Relaxed point defects in SrYPd2 (P21/m)

Each is one defect in a periodic cell, named by the atoms that it adds and removes. Nearby atoms may have rearranged, and its site needn't be the most stable one. Unless it was free, the lattice is the bulk crystal's, which may come from another functional.

One Sr vacancy (Pd24Sr11Y12), relaxed in r2SCAN+rVV10:
47
Lattice="5.7866 -8.9643 0.0138 -8.4142 0 7.4872 -8.9455 0 -7.5286" pbc="T T T"
Pd -7.473 -1.138 -6.284
Pd -5.823 -3.363 -5.643
Sr -8.718 -3.403 -4.303
Sr -3.029 -3.293 -4.262
Sr -0.389 -5.763 -3.272
Sr -5.827 -5.709 -3.283
Sr -11.626 -1.034 -3.278
Sr -6.182 -0.929 -3.315
Pd -8.85 -5.617 -1.956
Pd -3.134 -1.081 -1.907
Pd -3.121 -5.564 -1.77
Pd -8.912 -1.163 -1.776
Pd -12.999 -3.381 -1.359
Pd -7.188 -3.371 -1.401
Pd -7.199 -7.835 -1.331
Pd -1.439 -3.324 -1.323
Pd -1.482 -7.851 -1.156
Y 1.395 -7.862 -0.481
Y -10.127 -7.837 -0.528
Y -4.353 -7.84 -0.454
Y -10.123 -3.419 -0.509
Y 1.447 -3.365 -0.524
Y -4.35 -3.31 -0.519
Y -12.995 -1.137 0.432
Y -12.989 -5.627 0.474
Y -7.216 -5.561 0.455
Y -1.426 -5.542 0.522
Y -7.231 -1.199 0.52
Y -1.4 -1.093 0.503
Pd -10.131 -5.617 1.275
Pd -4.334 -5.57 1.297
Pd 1.451 -5.588 1.297
Pd -10.129 -1.142 1.286
Pd -4.35 -1.144 1.332
Pd 3.041 -7.851 1.814
Pd -8.423 -7.838 1.773
Pd -2.655 -7.842 1.869
Pd -8.501 -3.402 1.937
Pd -2.66 -3.326 1.914
Sr -5.609 -7.833 3.199
Sr 0.194 -7.848 3.218
Sr -5.608 -3.387 3.254
Sr -2.815 -5.607 4.271
Sr -8.6 -1.11 4.265
Pd -5.771 -5.631 5.618
Pd -5.695 -1.111 5.577
Pd -4.067 -7.84 6.193
